Relaxed structures from a DFT study of these cases:
- tetrakis(dimethylamido)hafnium adsorbed on a full inhibitor layer of trimethoxy(propyl)silane (bound by Si(nPr)(OMe)3 + H* → SiC5H13O2* + CH4O; 2.0 per nm²) on amorphous WO3 with 4.1 OH per nm² (a model of tungsten's native oxide)
- the reaction O-H* + Hf(NMe2)4 → O-Hf(NMe2)3* + HNMe2 (Hf(NMe2)4 = tetrakis(dimethylamido)hafnium) at a full inhibitor layer of trimethoxy(propyl)silane (bound by Si(nPr)(OMe)3 + H* → SiC5H13O2* + CH4O; 2.0 per nm²) on amorphous WO3 with 4.1 OH per nm² (a model of tungsten's native oxide)
- the reaction O-[C5H13O2Si]* + Hf(NMe2)4 → O-Hf(NMe2)3* + [C5H13O2Si]NMe2 (Hf(NMe2)4 = tetrakis(dimethylamido)hafnium) at a full inhibitor layer of trimethoxy(propyl)silane (bound by Si(nPr)(OMe)3 + H* → SiC5H13O2* + CH4O; 2.0 per nm²) on amorphous WO3 with 4.1 OH per nm² (a model of tungsten's native oxide)
- tetrakis(dimethylamido)hafnium adsorbed on a full inhibitor layer of trimethoxy(propyl)silane (bound by Si(nPr)(OMe)3 + H* → SiC5H13O2* + CH4O; 2.0 per nm²), less one molecule per cell, on amorphous WO3 with 4.1 OH per nm² (a model of tungsten's native oxide)
- the reaction O-H* + Hf(NMe2)4 → O-Hf(NMe2)3* + HNMe2 (Hf(NMe2)4 = tetrakis(dimethylamido)hafnium) at a full inhibitor layer of trimethoxy(propyl)silane (bound by Si(nPr)(OMe)3 + H* → SiC5H13O2* + CH4O; 2.0 per nm²), less one molecule per cell, on amorphous WO3 with 4.1 OH per nm² (a model of tungsten's native oxide)
- the reaction O-[C5H13O2Si]* + Hf(NMe2)4 → O-Hf(NMe2)3* + [C5H13O2Si]NMe2 (Hf(NMe2)4 = tetrakis(dimethylamido)hafnium) at a full inhibitor layer of trimethoxy(propyl)silane (bound by Si(nPr)(OMe)3 + H* → SiC5H13O2* + CH4O; 2.0 per nm²), less one molecule per cell, on amorphous WO3 with 4.1 OH per nm² (a model of tungsten's native oxide)
- the reaction Hf(NMe2)4 → HfC8H24N4(H2)* (in which the surface's O-H bond parts, with what it took from the surface in brackets; Hf(NMe2)4 = tetrakis(dimethylamido)hafnium) at a full inhibitor layer of trimethoxy(propyl)silane (bound by Si(nPr)(OMe)3 + H* → SiC5H13O2* + CH4O; 2.0 per nm²), less one molecule per cell, on amorphous WO3 with 4.1 OH per nm² (a model of tungsten's native oxide)

They can include metastable forms and reference structures, such as a clean host or a free molecule. Learned potentials proposed many of the starting structures, and made any amorphous part.

A slab (C23H66HfN4O81Si3W24), relaxed in r2SCAN+rVV10 with the first 41 atoms held:
202
Lattice="13 0 0 -6.5 11.2583 0 0 0 32.5" pbc="T T F"
O 9.265 6.312 6
O 4.03 7.802 6.834
O 5.083 1.396 6.901
O 6.802 7.093 6.996
W 8.525 6.497 7.505
O 9.619 2.319 7.848
W 5.19 7.299 7.954
O -4.59 11.031 8.09
O 8.461 4.839 8.161
O -3.351 7.589 8.39
W 5.209 1.922 8.495
O -0.436 8.037 8.541
O 4.078 3.421 8.591
O 6.772 2.964 8.651
O 0 2.267 8.779
O 4.562 5.848 8.786
O 1.914 5.646 9.039
W 8.707 3.062 9.056
O 5.324 8.605 9.173
O 6.236 0.538 9.312
O -2.498 9.727 9.434
O 3.776 1.086 9.534
O 7.17 6.813 9.628
W -1.751 8.041 9.59
W 3.143 4.679 9.686
W -3.952 10.958 9.659
O -5.116 9.355 10.006
O -2.032 6.262 10.066
O 8.383 1.628 10.191
O 9.856 3.882 10.182
O 2.038 3.284 10.321
W 0.402 2.379 10.408
O 1.269 0.734 10.642
W 6.707 8.163 10.662
O -0.513 4.042 10.75
W 7.045 0.512 11.014
O 11.819 1.503 11.228
O 2.555 7.682 11.188
O 1.342 10.29 11.179
O 3.686 5.254 11.291
O -0.996 8.367 11.286
O 5.678 9.825 11.307
W -1.935 4.944 11.438
O 5.254 7.304 11.62
O 5.391 0.157 11.756
O -3.484 10.355 11.772
O 9.221 5.723 11.985
O 7.723 7.889 12.207
W 5.096 11.232 12.193
O -1.013 6.106 12.434
W 3.579 7.038 12.378
O 7.286 1.661 12.529
O 3.238 1.638 12.578
O 3.433 10.999 12.685
O 0.574 2.648 12.772
O 10.604 3.752 12.797
W 3.887 0.113 12.934
W -0.704 8.189 13.177
W 8.776 6.794 13.344
O -2.729 7.741 13.289
O 1.016 8.786 13.276
O 2.226 6.115 13.508
O 3.607 8.483 13.547
O -1.358 9.705 13.748
O 6.063 11.243 13.656
O 4.55 5.814 13.955
O 7.203 5.948 14.038
O 5.313 0.991 14.193
O 2.589 3.542 14.236
O 6.177 3.53 14.334
O 7.91 0.022 14.43
W 6.848 1.87 14.367
W 0.756 3.135 14.445
W 2.394 9.794 14.369
O 9.693 5.481 14.537
O -3.718 10.889 14.509
O 8.708 2.878 14.554
O -0.726 4.196 14.642
W 10.247 3.733 14.71
H -0.668 6.22 14.749
O 11.047 1.904 14.841
O -0.548 7.187 14.755
O -4.68 8.136 14.928
W 3.036 5.253 14.978
O 3.94 10.569 15.269
W 6.124 5.29 15.395
O 0.54 1.686 15.467
W -4.616 9.77 15.625
W 11.807 0.466 15.689
O 1.871 8.949 15.771
O 1.371 4.491 15.928
O 4.429 4.541 16.013
O 6.717 10.389 16.031
H 4.274 1.914 16.059
H 2.337 7.504 16.083
O 6.983 1.704 16.208
O 2.785 6.618 16.193
O 5.752 6.911 16.24
H -0.827 10.421 16.376
O 7.226 4.666 16.539
H 0.651 4.913 16.469
O 10.451 3.972 16.558
H -2.785 7.145 17.005
C 4.012 1.667 17.087
O -3.711 9.706 17.066
H 3.757 0.608 17.158
O 11.493 0.823 17.322
H 0.042 9.197 17.298
H 3.141 2.257 17.363
O 4.363 8.835 17.441
C -0.547 10.107 17.389
O -0.526 5.333 17.494
H 8.828 6.336 17.692
Si 5.393 7.605 17.695
Si 6.603 1.431 17.797
Si -2.131 4.984 17.795
C -3.11 6.543 17.864
H 2.959 10.243 17.908
O 5.077 1.989 17.985
H -1.455 9.907 17.96
O 0.246 11.088 18.052
H 1.24 6.15 18.151
H -0.143 7.263 18.173
O 6.843 8.221 18.157
H 4.291 5.527 18.276
C 3.381 9.336 18.337
C 0.174 6.237 18.365
H 1.475 3.341 18.457
H 2.57 8.614 18.475
H 8.765 2.101 18.651
H 6.35 10.156 18.748
H 7.581 3.364 18.872
C 4.722 6.334 18.879
H -3.228 8.388 18.95
C 7.732 2.284 18.97
H -0.563 2.974 19.03
H 3.152 3.566 18.978
C 6.88 9.273 19.12
H 1.763 0.857 19.154
O -2.243 4.209 19.21
C -2.946 7.356 19.167
H 10.894 2.142 19.277
C 2.115 3.546 19.332
H 6.623 5.405 19.324
H -5.077 9.532 19.297
H 3.815 9.578 19.313
H -0.006 5.979 19.412
H 3.877 6.767 19.431
C -1.526 3.024 19.545
H -1.898 7.394 19.477
H 1.871 4.544 19.699
H 3.398 1.18 19.77
C 5.741 5.757 19.868
C 2.33 1.235 20.021
H 4.958 3.748 20.094
H 8.155 6.905 20.066
H 6.431 8.959 20.07
C -3.789 6.835 20.32
C 7.531 1.838 20.426
N 1.924 2.579 20.385
H 7.761 0.771 20.512
H 9.437 5.791 20.543
H 6.097 6.557 20.526
H -1.353 3.03 20.622
H 12.57 0.596 20.673
H 6.474 1.94 20.696
C 5.184 4.619 20.713
H 2.149 0.54 20.853
H 9.443 2.474 21.232
H 4.26 4.915 21.218
H -3.617 7.422 21.226
H 8.191 3.704 21.313
C 8.378 2.632 21.412
H 5.897 4.31 21.48
H 1.068 6.54 21.549
H 11.049 0.552 21.577
C 12.144 0.481 21.674
H -1.352 5.783 21.671
H 5.871 10.719 22.023
Hf 1.145 2.849 22.224
H 4.143 1.962 22.31
H 2.292 5.508 22.31
H 8.164 2.343 22.444
N 0.342 4.717 22.364
C 1.252 5.845 22.385
H -1.705 4.278 22.531
C -1.035 5.14 22.506
N -0.336 1.485 22.574
H 1.163 6.428 23.314
C 4.008 2.244 23.357
H -1.188 5.715 23.433
N 2.668 2.738 23.587
H 4.767 3.006 23.593
C 12.105 1.354 23.904
H 11.011 1.477 23.894
H 4.234 1.363 23.978
H 12.323 0.374 24.353
H -0.489 2.119 24.575
C 2.48 3.152 24.961
H 1.481 3.574 25.108
H 3.205 3.927 25.253
H 2.597 2.315 25.668

A slab (C23H66HfN4O81Si3W24), relaxed in r2SCAN+rVV10 with the first 41 atoms held:
202
Lattice="13 0 0 -6.5 11.2583 0 0 0 32.5" pbc="T T F"
O 9.265 6.312 6
O 4.03 7.802 6.834
O 5.083 1.396 6.901
O 6.802 7.093 6.996
W 8.525 6.497 7.505
O 9.619 2.319 7.848
W 5.19 7.299 7.954
O -4.59 11.031 8.09
O 8.461 4.839 8.161
O -3.351 7.589 8.39
W 5.209 1.922 8.495
O -0.436 8.037 8.541
O 4.078 3.421 8.591
O 6.772 2.964 8.651
O 0 2.267 8.779
O 4.562 5.848 8.786
O 1.914 5.646 9.039
W 8.707 3.062 9.056
O 5.324 8.605 9.173
O 6.236 0.538 9.312
O -2.498 9.727 9.434
O 3.776 1.086 9.534
O 7.17 6.813 9.628
W -1.751 8.041 9.59
W 3.143 4.679 9.686
W -3.952 10.958 9.659
O -5.116 9.355 10.006
O -2.032 6.262 10.066
O 8.383 1.628 10.191
O 9.856 3.882 10.182
O 2.038 3.284 10.321
W 0.402 2.379 10.408
O 1.269 0.734 10.642
W 6.707 8.163 10.662
O -0.513 4.042 10.75
W 7.045 0.512 11.014
O 11.819 1.503 11.228
O 2.555 7.682 11.188
O 1.342 10.29 11.179
O 3.686 5.254 11.291
O -0.996 8.367 11.286
O 5.676 9.827 11.305
W -1.934 4.941 11.452
O 5.28 7.288 11.62
O 5.369 0.2 11.743
O -3.488 10.369 11.739
O 9.241 5.754 12.012
O 7.741 7.912 12.225
W 5.113 11.232 12.206
O -1.005 6.105 12.442
W 3.582 7.026 12.361
O 7.286 1.614 12.555
O 3.204 1.635 12.665
O 3.457 10.978 12.716
O 0.66 2.856 12.835
O 10.589 3.749 12.784
W 3.867 0.095 12.939
W -0.692 8.174 13.172
O 1.018 8.699 13.335
O 2.346 6.023 13.446
W 8.763 6.816 13.366
O -2.7 7.709 13.389
O 3.615 8.457 13.556
O 6.111 11.228 13.646
O -1.356 9.714 13.669
O 4.649 5.813 14.006
O 7.237 5.896 14.031
O 5.286 0.939 14.233
O 6.151 3.469 14.34
W 6.834 1.801 14.387
W 2.464 9.774 14.428
O -3.796 10.771 14.438
O 8.656 2.823 14.506
W 0.751 3.285 14.516
O 1.427 11.227 14.458
O 9.682 5.446 14.587
O 10.979 1.813 14.708
O 2.645 3.492 14.671
W 10.184 3.697 14.714
O -0.868 4.119 14.729
O -0.544 7.195 14.815
W 3.177 5.292 15.034
H -1.282 6.607 15.042
O -4.671 8.096 14.992
O 4.008 10.485 15.308
O 0.465 1.79 15.447
W 6.233 5.174 15.424
H 0.561 5.816 15.45
O 1.193 5.069 15.498
W 11.822 0.523 15.659
W -4.599 9.742 15.701
O 1.922 8.911 15.813
O 4.538 4.559 16.124
O 6.794 10.553 16.076
O 6.972 1.654 16.226
O 3.035 6.697 16.198
H 2.441 7.5 16.18
H -1.036 10.465 16.343
O 6.046 6.798 16.362
O 7.39 4.5 16.478
O 10.335 3.693 16.581
H 4.357 1.834 16.713
H -2.24 7.701 16.854
H -0.195 9.003 16.88
H -3.427 6.392 17.039
O -3.474 9.855 16.978
C -0.567 9.974 17.202
O 11.429 0.947 17.262
O -1.409 5.883 17.301
H 3.868 9.052 17.263
C -2.491 6.809 17.426
O -0.179 3.615 17.62
Si -1.64 4.317 17.73
O 7.359 8.565 17.719
O 0.525 10.732 17.714
Si 6.944 1.096 17.786
C 4.278 1.74 17.8
H 0.913 1.917 17.948
Si 6.282 7.307 17.903
H 3.689 0.85 18.037
H -1.322 9.837 17.978
H 9.239 1.764 18.099
H 3.77 2.628 18.181
H 1.548 8.224 18.348
C 4.233 9.055 18.289
O 5.555 1.659 18.422
H 4.876 9.927 18.437
C 0.425 2.704 18.527
H -2.633 7.102 18.472
H 7.809 5.541 18.646
H 2.904 6.083 18.613
O 4.924 7.85 18.591
H 1.273 5.415 18.742
H -5.591 10.411 18.65
C 8.384 1.667 18.775
H 5.737 4.279 18.806
H 0.01 7.548 18.893
C 7.59 9.363 18.897
H 3.386 9.123 18.969
H 8.161 2.676 19.134
H 1.176 3.228 19.123
C 6.945 6.05 19.08
H -0.307 2.239 19.19
C 0.974 7.948 19.241
H -4.378 9.238 19.22
C 2.106 5.835 19.326
C -2.355 4.194 19.428
H 9.62 4.581 19.419
H 2.537 11.021 19.529
C 5.921 5.023 19.587
H 10.554 3.143 19.722
H 6.908 9.07 19.699
H 4.966 5.519 19.78
H 0.782 8.886 19.777
C 8.735 0.729 19.941
H 7.327 6.631 19.932
H 2.486 5.064 20.002
N 1.682 6.997 20.076
H -1.442 6.018 20.174
H 6.706 0.123 20.428
H 9.611 1.12 20.473
H -0.486 4.592 20.453
C -1.516 4.964 20.461
H 7.373 3.878 20.731
C 7.595 0.516 20.93
C 6.386 4.329 20.86
H 4.523 8.224 20.952
H 5.696 3.535 21.155
H -0.986 8.592 21.151
H 4.554 9.971 21.247
H 7.307 1.452 21.413
H 6.456 5.043 21.686
C 4.45 8.986 21.732
H 1.378 11.06 21.706
C -2.089 4.858 21.868
H 9.888 5.241 21.899
Hf 1.824 7.414 22.055
H -2.118 3.817 22.201
C -1.152 8.474 22.225
H 0.827 4.774 22.331
H 2.262 3.741 22.411
H -2.041 7.836 22.355
H 5.314 8.865 22.406
N 3.2 8.871 22.454
H -1.492 5.429 22.582
H -1.403 9.465 22.634
C 1.741 4.578 22.904
N 0.011 7.908 22.872
N 2.57 5.764 22.971
H 3.195 10.875 23.144
H 4.382 4.732 23.31
C 3.114 9.843 23.522
C 3.777 5.547 23.734
H 4.386 6.453 23.741
H 1.431 4.231 23.902
H 2.159 9.759 24.048
C -0.215 7.723 24.292
H 3.921 9.707 24.258
H -1.076 7.064 24.487
H 3.557 5.276 24.778
H 0.66 7.272 24.769
H -0.42 8.678 24.801

A slab (C23H66HfN4O81Si3W24), relaxed in r2SCAN+rVV10 with the first 41 atoms held:
202
Lattice="13 0 0 -6.5 11.2583 0 0 0 32.5" pbc="T T F"
O 9.265 6.312 6
O 4.03 7.802 6.834
O 5.083 1.396 6.901
O 6.802 7.093 6.996
W 8.525 6.497 7.505
O 9.619 2.319 7.848
W 5.19 7.299 7.954
O -4.59 11.031 8.09
O 8.461 4.839 8.161
O -3.351 7.589 8.39
W 5.209 1.922 8.495
O -0.436 8.037 8.541
O 4.078 3.421 8.591
O 6.772 2.964 8.651
O 0 2.267 8.779
O 4.562 5.848 8.786
O 1.914 5.646 9.039
W 8.707 3.062 9.056
O 5.324 8.605 9.173
O 6.236 0.538 9.312
O -2.498 9.727 9.434
O 3.776 1.086 9.534
O 7.17 6.813 9.628
W -1.751 8.041 9.59
W 3.143 4.679 9.686
W -3.952 10.958 9.659
O -5.116 9.355 10.006
O -2.032 6.262 10.066
O 8.383 1.628 10.191
O 9.856 3.882 10.182
O 2.038 3.284 10.321
W 0.402 2.379 10.408
O 1.269 0.734 10.642
W 6.707 8.163 10.662
O -0.513 4.042 10.75
W 7.045 0.512 11.014
O 11.819 1.503 11.228
O 2.555 7.682 11.188
O 1.342 10.29 11.179
O 3.686 5.254 11.291
O -0.996 8.367 11.286
O 5.668 9.822 11.299
W -1.932 4.936 11.443
O 5.282 7.281 11.622
O 5.367 0.204 11.744
O -3.496 10.37 11.759
O 9.223 5.744 12.029
O 7.73 7.903 12.236
W 5.103 11.228 12.196
W 3.586 7.017 12.349
O -1.017 6.108 12.447
O 7.281 1.623 12.555
O 3.21 1.645 12.672
O 3.448 10.969 12.712
O 0.676 2.885 12.848
O 10.585 3.749 12.785
W 3.877 0.105 12.937
W -0.704 8.161 13.17
O 1.01 8.67 13.333
O 2.365 6.003 13.443
W 8.748 6.807 13.376
O -2.721 7.706 13.412
O 3.611 8.444 13.558
O 6.102 11.221 13.636
O -1.355 9.707 13.661
O 4.66 5.816 14.044
O 7.231 5.918 14.112
O 5.299 0.94 14.234
W 6.847 1.8 14.388
O 6.159 3.47 14.381
W 2.454 9.756 14.42
O 1.418 11.21 14.444
O 8.653 2.818 14.501
W 0.748 3.285 14.532
O -3.73 10.803 14.489
O 9.677 5.442 14.605
O 10.964 1.801 14.701
O 2.642 3.476 14.732
W 10.182 3.695 14.708
O -0.879 4.107 14.734
O -0.556 7.188 14.828
W 3.177 5.283 15.037
O 8.3 8.111 15.004
H -1.313 6.631 15.07
H 0.554 5.862 15.33
O 3.992 10.476 15.309
O 0.457 1.76 15.416
O 1.177 5.108 15.44
W 6.231 5.158 15.49
W 11.81 0.513 15.643
W -4.602 9.758 15.684
O 1.915 8.89 15.806
O 6.774 10.524 16.032
O 4.531 4.538 16.147
O 6.999 1.63 16.231
O 3.038 6.661 16.243
H 2.45 7.465 16.18
H -1.036 10.392 16.34
H 4.278 1.605 16.4
O 7.394 4.464 16.524
O 6.027 6.739 16.519
O 10.344 3.659 16.578
H 4.355 8.777 16.978
H -0.183 8.974 16.957
H -3.416 6.35 17.081
H -2.233 7.673 17.056
O -3.589 9.772 17.057
C -0.6 9.939 17.238
O 11.453 0.926 17.261
O -1.41 5.825 17.367
C 4.091 1.645 17.477
O -0.096 3.592 17.46
C -2.497 6.733 17.538
H 3.582 2.584 17.694
Si -1.577 4.231 17.697
H 3.451 0.805 17.758
Si 6.776 1.111 17.781
H 1.101 1.963 17.762
O 0.444 10.747 17.783
O 7.068 8.668 17.869
H 1.049 7.642 18.04
C 4.129 8.812 18.042
H -1.39 9.802 17.978
Si 6.232 7.266 18.054
O 5.292 1.6 18.234
H 3.056 8.751 18.195
C 0.639 2.761 18.344
H 1.844 6.129 18.484
H 4.512 9.739 18.47
H 6.748 10.615 18.462
H 7.958 5.653 18.609
H -2.675 6.931 18.6
H 8.984 1.472 18.744
O 4.747 7.67 18.714
H 1.421 3.35 18.829
H 3.699 5.135 18.776
H 7.964 2.896 18.894
C 1.24 6.95 18.874
C 7.107 9.678 18.889
C 7.969 1.804 18.993
H 0.003 2.305 19.106
H 4.964 3.987 19.219
C 7.154 6.127 19.181
H 0.262 6.544 19.161
H -4.864 9.803 19.224
C -2.144 3.877 19.418
H 10.874 2.788 19.544
H 9.805 4.152 19.541
H 6.504 5.324 19.532
C 4.085 4.529 19.602
H 6.472 9.404 19.735
H 3.336 3.757 19.845
H 0.745 9.386 19.849
N 1.879 7.605 19.989
H 8.457 7.636 20.014
H -0.214 4.511 20.207
C 7.588 1.385 20.421
C 7.722 6.91 20.375
H 7.602 0.293 20.491
C -1.271 4.55 20.492
H -1.513 5.618 20.539
H 6.554 1.685 20.62
C 1.004 8.602 20.575
H 3.436 10.228 20.616
N 4.394 5.345 20.759
H 6.923 7.496 20.837
Hf 3.678 7.26 20.904
H 0.064 8.146 20.925
H 5.046 10.88 20.931
H 9.194 5.461 21.028
H 9.539 1.68 21.32
C 4.255 10.231 21.344
C 8.365 6.037 21.44
H 1.473 9.079 21.442
C 8.5 1.975 21.485
H 8.464 3.066 21.465
H 5.862 4.022 21.513
N 4.729 8.888 21.61
H -1.153 2.864 21.846
C 4.939 4.536 21.824
C -1.425 3.923 21.872
H 7.646 5.331 21.859
H 4.233 3.75 22.138
H 2.008 5.114 22.062
H 10.545 3.986 22.228
H 8.759 6.642 22.26
H 6.691 9.382 22.255
H 3.884 10.722 22.258
H 8.213 1.647 22.488
H -0.783 4.416 22.605
C 5.77 8.89 22.61
H 5.165 5.148 22.701
N 2.822 6.917 22.771
C 1.944 5.779 22.927
H 6.034 7.868 22.902
H 0.894 6.097 23.031
H 5.459 9.422 23.523
H 2.191 5.192 23.826
H 3.355 8.671 23.779
C 2.729 7.79 23.913
H 1.692 8.13 24.079
H 3.04 7.283 24.841

A slab (C15H42O81Si3W24), relaxed in r2SCAN+rVV10 with the first 41 atoms held:
165
Lattice="13 0 0 -6.5 11.2583 0 0 0 30" pbc="T T F"
O 9.265 6.312 6
O 4.03 7.802 6.834
O 5.083 1.396 6.901
O 6.802 7.093 6.995
W 8.525 6.497 7.505
O 9.619 2.319 7.848
W 5.19 7.299 7.954
O -4.59 11.031 8.09
O 8.461 4.839 8.161
O -3.351 7.589 8.39
W 5.209 1.922 8.495
O -0.436 8.037 8.541
O 4.078 3.421 8.591
O 6.772 2.964 8.651
O 0 2.267 8.779
O 4.562 5.848 8.786
O 1.914 5.646 9.039
W 8.707 3.062 9.056
O 5.324 8.605 9.173
O 6.236 0.538 9.312
O -2.498 9.727 9.434
O 3.776 1.086 9.534
O 7.17 6.813 9.628
W -1.751 8.041 9.59
W 3.143 4.679 9.686
W -3.952 10.958 9.659
O -5.116 9.355 10.006
O -2.032 6.262 10.066
O 8.383 1.628 10.191
O 9.856 3.882 10.182
O 2.038 3.284 10.321
W 0.402 2.379 10.408
O 1.269 0.734 10.642
W 6.707 8.163 10.662
O -0.513 4.042 10.75
W 7.045 0.512 11.014
O 11.819 1.503 11.228
O 2.555 7.682 11.188
O 1.342 10.29 11.179
O 3.686 5.254 11.291
O -0.996 8.367 11.286
O 5.668 9.828 11.296
W -1.93 4.949 11.439
O 5.261 7.306 11.619
O 5.381 0.178 11.757
O -3.479 10.341 11.758
O 9.24 5.732 11.991
O 7.735 7.896 12.214
W 5.099 11.232 12.194
O -1.003 6.107 12.434
W 3.58 7.039 12.377
O 3.206 1.599 12.641
O 7.296 1.628 12.551
O 3.439 10.998 12.709
O 0.587 2.672 12.751
O 10.601 3.74 12.779
W 3.882 0.073 12.947
W -0.677 8.19 13.174
W 8.786 6.806 13.349
O -2.708 7.736 13.308
O 1.037 8.787 13.294
O 2.236 6.121 13.504
O 3.624 8.483 13.548
O 6.096 11.229 13.634
O -1.338 9.711 13.728
O 4.565 5.818 13.944
O 7.222 5.913 14.001
O 5.296 0.978 14.231
O 6.183 3.514 14.309
O 2.599 3.56 14.254
W 6.839 1.842 14.38
W 0.761 3.172 14.419
W 2.431 9.8 14.391
O 7.921 0.012 14.475
O 8.709 2.853 14.546
O 9.702 5.458 14.546
O -3.727 10.771 14.496
O -0.734 4.202 14.621
W 10.244 3.714 14.686
O 11.064 1.873 14.76
H -0.77 6.276 14.844
O -0.521 7.213 14.761
W 3.061 5.272 14.98
O -4.653 8.07 14.976
O 3.986 10.546 15.284
O 0.547 1.728 15.443
W 6.152 5.25 15.359
W 11.844 0.483 15.658
W -4.577 9.704 15.693
O 1.927 8.943 15.796
O 1.355 4.558 15.908
O 4.454 4.528 15.997
O 6.79 10.469 16.023
H 2.436 7.548 16.103
O 6.974 1.733 16.223
O 2.832 6.631 16.189
O 5.808 6.903 16.177
H 0.655 5.065 16.383
O 10.484 3.843 16.541
O 7.251 4.65 16.517
H -1.154 10.804 16.454
H -0.24 9.308 16.66
H 4.344 1.955 16.82
O -3.556 9.726 17.059
O -0.753 5.651 17.217
C -0.623 10.184 17.182
O 11.53 0.89 17.282
H 0.516 7.244 17.46
O 4.478 8.728 17.516
Si 5.675 7.645 17.63
Si 6.977 1.249 17.805
H 0.229 2.726 17.825
Si -1.946 4.673 17.84
O 7.128 8.433 17.794
O 0.47 10.878 17.785
C 4.325 1.838 17.908
C -0.28 6.749 18.013
H -1.332 9.874 17.95
H 9.351 1.587 18.118
H -3.508 6.531 18.11
H 3.843 0.889 18.159
H 3.899 5.183 18.21
H -1.085 7.464 18.186
H 2.677 9.431 18.196
H 3.741 2.66 18.327
O 5.635 1.899 18.465
C 3.708 9.338 18.543
H 8.785 5.013 18.564
H 6.747 10.337 18.551
C 8.466 1.794 18.731
C 9.697 5.61 18.672
H 4.095 10.339 18.747
H 8.429 2.883 18.847
C 0.03 3.112 18.826
O -1.269 3.683 18.931
H 6.265 5.681 18.884
C 7.188 9.388 18.866
H 0.11 6.394 18.972
C 5.47 6.428 19.013
H 0.793 3.855 19.079
C 4.117 5.715 19.139
H -4.767 9.538 19.127
H 3.315 6.45 19.257
H 0.09 2.284 19.533
H 3.728 8.752 19.468
H 6.65 9.023 19.747
H 8.558 0.031 19.974
H 5.704 6.93 19.96
C 8.615 1.117 20.101
H 10.775 1.207 20.163
H 4.864 3.96 20.164
C -3.048 5.92 20.155
H -2.218 6.627 20.25
C 4.105 4.733 20.304
H 8.367 7.383 20.341
H 3.136 4.237 20.403
H 7.768 1.39 20.739
H -2.724 5.01 20.665
C 9.923 1.484 20.789
H 7.906 5.757 20.839
C 8.721 6.484 20.849
H 9.991 2.561 20.954
H 4.314 5.242 21.249
H 10.023 0.982 21.754
H 8.931 6.741 21.89

A slab (C15H42O81Si3W24), relaxed in r2SCAN+rVV10 with the first 41 atoms held:
165
Lattice="13 0 0 -6.5 11.2583 0 0 0 30" pbc="T T F"
O 9.265 6.312 6
O 4.03 7.802 6.834
O 5.083 1.396 6.901
O 6.802 7.093 6.995
W 8.525 6.497 7.505
O 9.619 2.319 7.848
W 5.19 7.299 7.954
O -4.59 11.031 8.09
O 8.461 4.839 8.161
O -3.351 7.589 8.39
W 5.209 1.922 8.495
O -0.436 8.037 8.541
O 4.078 3.421 8.591
O 6.772 2.964 8.651
O 0 2.267 8.779
O 4.562 5.848 8.786
O 1.914 5.646 9.039
W 8.707 3.062 9.056
O 5.324 8.605 9.173
O 6.236 0.538 9.312
O -2.498 9.727 9.434
O 3.776 1.086 9.534
O 7.17 6.813 9.628
W -1.751 8.041 9.59
W 3.143 4.679 9.686
W -3.952 10.958 9.659
O -5.116 9.355 10.006
O -2.032 6.262 10.066
O 8.383 1.628 10.191
O 9.856 3.882 10.182
O 2.038 3.284 10.321
W 0.402 2.379 10.408
O 1.269 0.734 10.642
W 6.707 8.163 10.662
O -0.513 4.042 10.75
W 7.045 0.512 11.014
O 11.819 1.503 11.228
O 2.555 7.682 11.188
O 1.342 10.29 11.179
O 3.686 5.254 11.291
O -0.996 8.367 11.286
O 5.67 9.831 11.299
W -1.931 4.947 11.439
O 5.259 7.308 11.624
O 5.382 0.172 11.753
O -3.486 10.353 11.768
O 9.234 5.73 11.988
O 7.739 7.894 12.205
W 5.1 11.233 12.198
O -1.009 6.106 12.436
W 3.578 7.039 12.38
O 7.287 1.639 12.541
O 3.221 1.631 12.6
O 3.437 10.998 12.702
O 0.592 2.666 12.77
O 10.6 3.74 12.779
W 3.882 0.106 12.937
W -0.691 8.196 13.173
W 8.782 6.8 13.346
O -2.712 7.733 13.312
O 1.028 8.793 13.278
O 2.238 6.117 13.517
O 3.617 8.483 13.547
O 6.09 11.222 13.646
O -1.35 9.716 13.727
O 4.56 5.818 13.958
O 7.205 5.941 14.002
O 5.289 0.991 14.22
O 2.598 3.549 14.287
O 6.167 3.528 14.294
W 6.829 1.863 14.371
W 0.757 3.161 14.441
W 2.406 9.802 14.372
O 7.906 0.019 14.461
O 8.702 2.849 14.534
O 9.688 5.455 14.544
O -3.714 10.846 14.508
O -0.742 4.19 14.626
W 10.239 3.707 14.687
O 11.054 1.869 14.777
H -0.762 6.281 14.847
O -0.524 7.221 14.76
O -4.676 8.113 14.944
W 3.056 5.269 14.997
O 3.959 10.554 15.275
W 6.145 5.267 15.365
O 0.534 1.714 15.461
W 11.824 0.467 15.672
W -4.586 9.744 15.657
O 1.894 8.943 15.774
O 1.339 4.565 15.915
O 4.45 4.545 16.022
O 6.767 10.43 16.046
H 2.401 7.539 16.081
O 6.961 1.752 16.211
O 2.825 6.64 16.206
O 5.812 6.887 16.23
H 0.633 5.069 16.387
O 10.469 3.853 16.54
O 7.274 4.62 16.467
H -1.218 10.894 16.478
H -0.291 9.398 16.62
H 4.322 1.981 16.843
O -3.626 9.688 17.064
O -0.77 5.672 17.188
C -0.676 10.25 17.178
O 11.501 0.871 17.293
H 0.486 7.283 17.381
O 4.517 8.875 17.438
H -3.552 6.605 17.646
Si 5.549 7.643 17.665
Si 6.965 1.297 17.804
Si -2.025 4.771 17.81
O 0.416 10.927 17.8
C 4.324 1.944 17.937
C -0.343 6.831 17.921
H -1.376 9.908 17.94
H 2.987 10.16 17.86
H 0.03 2.734 17.97
H -1.155 7.556 17.984
O 7.037 8.263 18.003
H 9.345 1.593 18.078
H 3.811 1.036 18.267
H 3.783 2.818 18.303
H 8.67 5.213 18.314
C 3.501 9.32 18.325
C 9.578 5.819 18.403
O 5.645 1.988 18.462
H 2.766 8.532 18.512
H 6.088 4.705 18.616
H 3.985 6.06 18.613
C 8.477 1.812 18.71
H 8.47 2.899 18.842
H 6.576 10.13 18.805
C -0.144 3.213 18.936
H -0.016 6.555 18.929
O -1.422 3.84 18.994
C 4.925 6.494 18.978
H 0.648 3.945 19.121
C 7.128 9.22 19.061
H -4.821 9.465 19.2
H 3.926 9.65 19.279
C 5.879 5.389 19.442
H -0.113 2.447 19.71
H 6.839 5.835 19.721
C -3.357 6.444 19.804
H 4.642 7.117 19.839
H 8.46 0.031 19.938
H -2.437 7.023 19.93
H 8.824 7.165 19.883
H 10.79 0.946 19.998
H 6.732 8.81 19.996
C 8.637 1.104 20.065
H 4.369 4.135 20.36
C 5.328 4.593 20.617
C 10.017 1.32 20.674
H 7.863 1.456 20.755
H 10.214 2.381 20.832
H 8.621 4.822 20.822
H 6.006 3.788 20.904
H -2.623 4.743 20.937
C 9.527 5.425 20.932
H 5.167 5.235 21.488
H 10.115 0.804 21.632
H 9.48 5.921 21.904
